Relaxed crystal structures

Y2RuPd (P4/mmm), relaxed in r2SCAN:
{"group": "P4/mmm", "cell": {"a": 3.442, "c": 6.897}, "sites": [["Y", "2g", 0, 0, 0.2394], ["Ru", "1c", 0.5, 0.5, 0], ["Pd", "1d", 0.5, 0.5, 0.5]]}

BaPdTe2 (Cmcm), relaxed in r2SCAN:
{"group": "Cmcm", "cell": {"a": 7.721, "b": 11.852, "c": 6.028}, "sites": [["Ba", "4c", 0, 0.3562, 0.25], ["Pd", "4a", 0, 0, 0], ["Te", "8g", 0.2353, 0.1035, 0.25]]}

HoPdSb (F-43m), relaxed in r2SCANh:
{"group": "F-43m", "cell": {"a": 6.524}, "sites": [["Ho", "4a", 0, 0, 0], ["Sb", "4b", 0.5, 0.5, 0.5], ["Pd", "4c", 0.25, 0.25, 0.25]]}

HoPdSb (P63mc), relaxed in r2SCAN:
{"group": "P6_3mc", "cell": {"a": 4.554, "c": 7.402}, "sites": [["Ho", "2a", 0, 0, 0.25], ["Pd", "2b", "1/3", "2/3", 0.0898], ["Sb", "2b", "1/3", "2/3", 0.4778]]}

HoPdSb (Pnma), relaxed in r2SCAN:
{"group": "Pnma", "cell": {"a": 7.388, "b": 4.389, "c": 8.063}, "sites": [["Ho", "4c", -0.0189, 0.25, 0.2044], ["Sb", "4c", 0.2475, 0.25, 0.6097], ["Pd", "4c", 0.3657, 0.25, 0.9332]]}
